Relaxed structures: P4/mbm Hf3Si2(100) on Im-3m W(100)

2 cells of Hf3Si2(100) on 5 of W(100), with [001] along [02-1]; the film is strained by +1.1% and −3.1% in the plane and +1.0% along its normal. The learned potential PET-MAD placed the film on the substrate, for up to three pairs of terminations. DFT then relaxed up to 6 Å on each side of the interface, with the rest of the substrate held and the rest of the film rigid, and the same atoms of each slab alone.

The interface (24 Hf, 16 Si and 40 W atoms), relaxed in r2SCAN+rVV10:
80
Lattice="3.1589 6.3177 0 -6.3177 3.1589 0 0 0 38.4" pbc="T T F"
W -1.573 1.579 6.548
W -4.732 4.738 6.548
W -1.573 4.738 6.548
W 1.586 4.738 6.548
W -1.573 7.897 6.548
W -6.315 3.159 7.943
W -3.156 3.159 7.943
W 0.002 3.159 7.943
W -3.156 6.318 7.943
W 0.002 6.318 7.943
W -1.579 1.58 9.594
W -4.738 4.738 9.594
W -1.579 4.738 9.594
W 1.58 4.738 9.594
W -1.579 7.897 9.594
W 0 0 11.137
W -3.159 3.159 11.137
W 0 3.159 11.137
W -3.159 6.318 11.137
W 0 6.318 11.137
W -1.579 1.579 12.738
W -4.736 4.738 12.739
W -1.577 4.743 12.741
W 1.582 4.74 12.728
W -1.575 7.896 12.736
W -3.17 3.163 14.32
W 0.003 3.154 14.291
W -3.159 6.317 14.317
W -0.003 6.314 14.291
W -3.157 9.471 14.285
W -1.599 1.593 15.888
W -4.741 4.728 15.927
W -1.601 4.737 15.909
W 1.582 4.739 15.884
W -1.56 7.89 15.923
W -0.065 3.138 17.385
W 0 6.349 17.396
W -3.165 9.44 17.366
W -3.132 6.287 17.515
W -3.114 3.22 17.599
Si -1.65 1.41 18.818
Si -1.288 4.76 18.806
Hf 1.642 4.746 19.169
Hf -5.252 4.704 19.254
Hf -1.455 8.083 19.617
Hf -3.002 5.581 20.442
Si 2.582 6.542 21.059
Hf -1.67 2.814 21.191
Si 0.943 3.396 21.306
Hf -0.121 5.919 21.454
Hf -4.869 4.296 22.576
Hf -3.261 7.525 22.614
Si -0.561 8.165 22.82
Si -2.185 4.934 22.923
Hf 1.763 6.965 23.749
Hf 0.175 3.787 23.813
Si -3.748 5.76 24.652
Si -2.169 8.918 24.652
Hf -2.666 3.245 25
Hf -1.086 6.404 25
Hf 0.493 1.665 26.089
Hf 2.072 4.824 26.089
Si -0.59 4.181 26.438
Si 0.989 7.34 26.438
Hf -2.971 5.369 27.284
Hf -1.391 8.528 27.284
Si 0.966 3.402 28.167
Si 2.545 6.561 28.167
Hf -1.678 2.749 28.531
Hf -0.098 5.908 28.531
Hf -4.83 4.326 29.561
Hf -3.251 7.485 29.561
Si -2.184 4.976 29.924
Si -0.604 8.135 29.924
Hf 0.185 3.787 30.866
Hf 1.764 6.946 30.866
Si -3.711 5.74 31.641
Si -2.131 8.899 31.641
Hf -2.682 3.251 31.919
Hf -1.102 6.41 31.919

The strained slab of P4/mbm Hf3Si2(100) alone (24 Hf and 16 Si atoms), relaxed in r2SCAN+rVV10:
40
Lattice="3.1589 6.3177 0 -6.3177 3.1589 0 0 0 25.92" pbc="T T F"
Hf 0.548 1.613 6.553
Hf 2.127 4.772 6.553
Si -0.505 4.113 6.793
Si 1.075 7.273 6.793
Hf -2.934 5.329 7.65
Hf -1.355 8.487 7.65
Si 1.02 3.351 8.544
Si 2.599 6.51 8.544
Hf -1.654 2.714 8.854
Hf -0.075 5.873 8.854
Hf -4.803 4.288 9.945
Hf -3.224 7.447 9.945
Si -2.138 4.93 10.32
Si -0.558 8.089 10.32
Hf 0.217 3.753 11.21
Hf 1.797 6.911 11.21
Si -3.736 5.729 12.069
Si -2.157 8.887 12.069
Hf -2.653 3.214 12.416
Hf -1.074 6.373 12.416
Hf 0.505 1.634 13.505
Hf 2.085 4.793 13.505
Si -0.578 4.15 13.854
Si 1.002 7.309 13.854
Hf -2.959 5.338 14.701
Hf -1.379 8.497 14.701
Si 0.978 3.372 15.584
Si 2.558 6.53 15.584
Hf -1.666 2.718 15.947
Hf -0.086 5.877 15.947
Hf -4.818 4.295 16.977
Hf -3.239 7.454 16.977
Si -2.171 4.945 17.341
Si -0.592 8.104 17.341
Hf 0.197 3.756 18.283
Hf 1.777 6.915 18.283
Si -3.698 5.709 19.058
Si -2.119 8.868 19.058
Hf -2.669 3.22 19.335
Hf -1.09 6.379 19.335

The interface (24 Hf, 16 Si and 40 W atoms), relaxed in r2SCAN+rVV10:
80
Lattice="3.1589 6.3177 0 -6.3177 3.1589 0 0 0 40.32" pbc="T T F"
W -1.573 1.579 7.434
W -4.732 4.738 7.434
W -1.573 4.738 7.434
W 1.586 4.738 7.434
W -1.573 7.897 7.434
W -6.315 3.159 8.829
W -3.156 3.159 8.829
W 0.002 3.159 8.829
W -3.156 6.318 8.829
W 0.002 6.318 8.829
W -1.579 1.58 10.48
W -4.738 4.738 10.48
W -1.579 4.738 10.48
W 1.58 4.738 10.48
W -1.579 7.897 10.48
W 0 0 12.024
W -3.159 3.159 12.024
W 0 3.159 12.024
W -3.159 6.318 12.024
W 0 6.318 12.024
W -1.579 1.577 13.633
W -4.739 4.739 13.616
W -1.578 4.738 13.623
W 1.581 4.738 13.62
W -1.577 7.897 13.625
W 0.001 0 15.18
W -3.162 3.155 15.185
W 0 3.162 15.183
W -3.154 6.319 15.18
W 0.004 6.313 15.204
W -1.58 1.579 16.809
W -4.757 4.749 16.778
W -1.572 4.734 16.807
W 1.602 4.746 16.8
W -1.557 7.892 16.802
W -3.174 3.134 18.328
W -6.317 3.158 18.307
W -0.035 3.206 18.331
W -3.071 6.26 18.295
W -0.009 6.334 18.408
Si -1.558 1.678 19.756
Hf 1.913 4.611 19.976
Hf -4.924 4.764 20
Hf -1.907 4.58 20.41
Hf -1.329 8.184 20.629
Si 0.119 6.089 20.983
Hf 2.351 6.62 22.213
Hf 0.425 3.453 22.267
Si -3.164 7.082 22.398
Si -4.502 4.081 22.516
Hf -2.272 2.833 23.371
Hf -0.766 6.047 23.412
Si 1.65 4.89 24.246
Si 0.075 1.708 24.295
Hf -3.603 5.525 24.632
Hf -2.016 8.662 24.581
Hf -0.434 3.935 25.71
Hf 1.145 7.094 25.71
Si -3.097 3.293 26.059
Si -1.517 6.451 26.059
Hf -5.479 4.487 26.93
Hf -3.9 7.646 26.93
Si -1.545 2.526 27.802
Si 0.035 5.685 27.802
Hf -2.639 5.042 28.135
Hf -1.06 8.2 28.135
Hf 0.541 3.454 29.223
Hf 2.121 6.612 29.223
Si -4.696 4.097 29.6
Si -3.116 7.256 29.6
Hf -2.323 2.908 30.4
Hf -0.743 6.067 30.4
Si 0.053 1.721 31.336
Si 1.633 4.88 31.336
Hf -3.578 5.512 31.696
Hf -1.999 8.671 31.696
Hf -0.533 3.99 32.623
Hf 1.046 7.149 32.623
Si -3.023 3.26 33.028
Si -1.444 6.419 33.028

The strained slab of P4/mbm Hf3Si2(100) alone (24 Hf and 16 Si atoms), relaxed in r2SCAN+rVV10:
40
Lattice="3.1589 6.3177 0 -6.3177 3.1589 0 0 0 26.88" pbc="T T F"
Hf -5.605 4.367 6.905
Hf -4.026 7.526 6.906
Si -1.692 2.41 7.668
Si -0.113 5.569 7.668
Hf -2.725 4.901 7.985
Hf -1.146 8.06 7.985
Hf 0.416 3.331 9.063
Hf 1.995 6.49 9.063
Si -4.818 3.973 9.427
Si -3.238 7.132 9.427
Hf -2.45 2.789 10.331
Hf -0.87 5.948 10.331
Si -0.085 1.607 11.185
Si 1.494 4.766 11.185
Hf -3.724 5.401 11.521
Hf -2.144 8.559 11.521
Hf -0.571 3.824 12.633
Hf 1.008 6.983 12.633
Si -3.234 3.181 12.982
Si -1.654 6.34 12.982
Hf -5.616 4.375 13.853
Hf -4.037 7.534 13.853
Si -1.682 2.415 14.725
Si -0.102 5.574 14.725
Hf -2.776 4.93 15.058
Hf -1.197 8.089 15.058
Hf 0.404 3.342 16.145
Hf 1.984 6.501 16.145
Si -4.833 3.986 16.523
Si -3.254 7.145 16.523
Hf -2.46 2.797 17.323
Hf -0.881 5.956 17.323
Si -0.084 1.61 18.259
Si 1.496 4.769 18.259
Hf -3.715 5.4 18.62
Hf -2.136 8.559 18.62
Hf -0.67 3.878 19.546
Hf 0.909 7.037 19.546
Si -3.16 3.148 19.951
Si -1.581 6.307 19.951

The interface (24 Hf, 16 Si and 40 W atoms), relaxed in r2SCAN+rVV10:
80
Lattice="3.1589 6.3177 0 -6.3177 3.1589 0 0 0 40.32" pbc="T T F"
W -1.573 1.579 7.442
W -4.732 4.738 7.442
W -1.573 4.738 7.442
W 1.586 4.738 7.442
W -1.573 7.897 7.442
W -6.315 3.159 8.837
W -3.156 3.159 8.837
W 0.002 3.159 8.837
W -3.156 6.318 8.837
W 0.002 6.318 8.837
W -1.579 1.58 10.488
W -4.738 4.738 10.488
W -1.579 4.738 10.488
W 1.58 4.738 10.488
W -1.579 7.897 10.488
W 0 0 12.031
W -3.159 3.159 12.031
W 0 3.159 12.031
W -3.159 6.318 12.031
W 0 6.318 12.031
W -1.577 1.583 13.633
W -4.739 4.739 13.625
W -1.576 4.739 13.632
W 1.578 4.738 13.634
W -1.582 7.895 13.634
W -3.152 3.154 15.178
W 0.01 3.159 15.205
W -3.163 6.308 15.188
W 0.01 6.311 15.21
W -3.159 9.467 15.182
W -1.559 1.593 16.798
W -4.754 4.744 16.791
W -1.549 4.737 16.792
W 1.581 4.724 16.839
W -1.572 7.876 16.781
W -3.171 3.116 18.24
W -0.001 0.003 18.271
W -3.133 6.311 18.308
W -0.014 3.147 18.42
W 0.011 6.379 18.439
Si -1.751 4.672 19.502
Si -1.501 8.035 19.734
Hf -4.836 4.524 20.109
Hf 1.947 4.688 20.168
Hf -2.374 2.73 21.198
Hf -0.618 6.015 21.39
Si 0.35 3.324 21.659
Si 2.104 6.788 21.681
Hf -3.482 5.52 22.497
Hf -1.983 8.592 22.509
Si -1.182 4.211 23.369
Si 0.438 7.429 23.421
Hf 1.489 4.902 23.692
Hf -0.052 1.742 23.782
Hf -3.239 3.322 24.817
Hf -1.654 6.467 24.8
Si -4.308 5.829 25.166
Si -2.729 8.988 25.166
Hf -0.373 3.864 26.038
Hf 1.206 7.023 26.038
Si -2.756 5.062 26.91
Si -1.177 8.221 26.91
Hf -5.418 4.417 27.256
Hf -3.838 7.576 27.256
Hf -2.259 2.838 28.329
Hf -0.68 5.997 28.329
Si 0.401 3.483 28.676
Si 1.98 6.642 28.676
Hf -3.532 5.445 29.552
Hf -1.952 8.604 29.552
Si -1.162 4.263 30.421
Si 0.418 7.422 30.421
Hf -0.078 1.747 30.763
Hf 1.501 4.906 30.763
Hf -3.216 3.315 31.851
Hf -1.637 6.473 31.851
Si -4.286 5.824 32.215
Si -2.706 8.983 32.215
Hf -0.334 3.846 32.957
Hf 1.246 7.005 32.957

The strained slab of P4/mbm Hf3Si2(100) alone (24 Hf and 16 Si atoms), relaxed in r2SCAN+rVV10:
40
Lattice="3.1589 6.3177 0 -6.3177 3.1589 0 0 0 26.88" pbc="T T F"
Si -2.745 5.075 6.876
Si -1.166 8.233 6.876
Hf -5.219 4.337 7.309
Hf -3.639 7.496 7.309
Hf -2.225 2.84 8.228
Hf -0.645 5.999 8.228
Si 0.481 3.461 8.584
Si 2.061 6.62 8.584
Hf -3.485 5.445 9.541
Hf -1.905 8.604 9.541
Si -1.093 4.249 10.352
Si 0.487 7.408 10.352
Hf -0.024 1.739 10.714
Hf 1.556 4.898 10.714
Hf -3.153 3.306 11.811
Hf -1.574 6.465 11.811
Si -4.255 5.827 12.159
Si -2.676 8.986 12.159
Hf -0.32 3.862 13.031
Hf 1.26 7.021 13.031
Si -2.703 5.061 13.903
Si -1.124 8.22 13.903
Hf -5.365 4.415 14.249
Hf -3.785 7.574 14.249
Hf -2.206 2.836 15.322
Hf -0.626 5.995 15.322
Si 0.454 3.481 15.669
Si 2.033 6.64 15.669
Hf -3.478 5.443 16.545
Hf -1.899 8.602 16.545
Si -1.108 4.261 17.414
Si 0.471 7.42 17.414
Hf -0.025 1.745 17.756
Hf 1.554 4.904 17.756
Hf -3.163 3.313 18.844
Hf -1.584 6.472 18.844
Si -4.232 5.822 19.208
Si -2.653 8.981 19.208
Hf -0.281 3.844 19.95
Hf 1.299 7.003 19.95
